Relaxed structures: Im-3m V(100) on Pm-3m BaNbO3(100)

2 cells of V(100) on 1 of BaNbO3(100), with [011] along [010]; the film is strained by −3.0% and −3.0% in the plane and +3.0% along its normal. The learned potential PET-MAD placed the film on the substrate, for up to three pairs of terminations. DFT then relaxed up to 6 Å on each side of the interface, with the rest of the substrate held and the rest of the film rigid, and the same atoms of each slab alone.

The interface (Ba3Nb3O9V16), relaxed in r2SCAN+rVV10:
31
Lattice="4.0871 0 0 0 4.0871 0 0 0 35.84" pbc="T T F"
O 2.041 2.039 6.583
Ba 0.006 4.086 6.668
O 0 2.042 8.596
Nb 2.043 2.041 8.597
O 2.045 4.084 8.596
O 2.043 2.043 10.648
Ba 4.085 4.083 10.682
Nb 2.043 2.042 12.719
O 4.086 2.042 12.668
O 2.043 4.085 12.668
O 2.043 2.042 14.672
Ba 0 4.086 14.79
O 0 2.043 16.739
O 2.044 4.086 16.739
Nb 2.044 2.042 16.889
V 0 2.043 18.697
V 2.044 4.086 18.697
V 2.045 2.043 20.103
V 0.002 0 20.246
V 2.046 0 21.687
V 0.002 2.044 21.687
V 0.003 0.001 23.219
V 2.046 2.044 23.242
V 2.046 0 24.724
V 0.002 2.044 24.724
V 2.044 2.042 26.288
V 0 4.086 26.288
V 4.086 2.038 27.815
V 2.043 4.082 27.815
V 2.038 2.034 29.22
V 4.081 4.078 29.22

The strained slab of Im-3m V(100) alone (V16), relaxed in r2SCAN+rVV10:
16
Lattice="4.0871 0 0 0 4.0871 0 0 0 24" pbc="T T F"
V 0.003 2.039 6.797
V 2.046 4.082 6.797
V 0.008 0.001 8.185
V 2.052 2.044 8.185
V 2.054 0.003 9.714
V 0.011 2.046 9.714
V 0.013 0.005 11.279
V 2.057 2.049 11.279
V 2.057 0.006 12.746
V 0.014 2.049 12.746
V 0.012 0.004 14.31
V 2.056 2.048 14.31
V 2.055 0 15.837
V 0.011 2.044 15.837
V 2.05 2.04 17.242
V 0.006 4.084 17.242
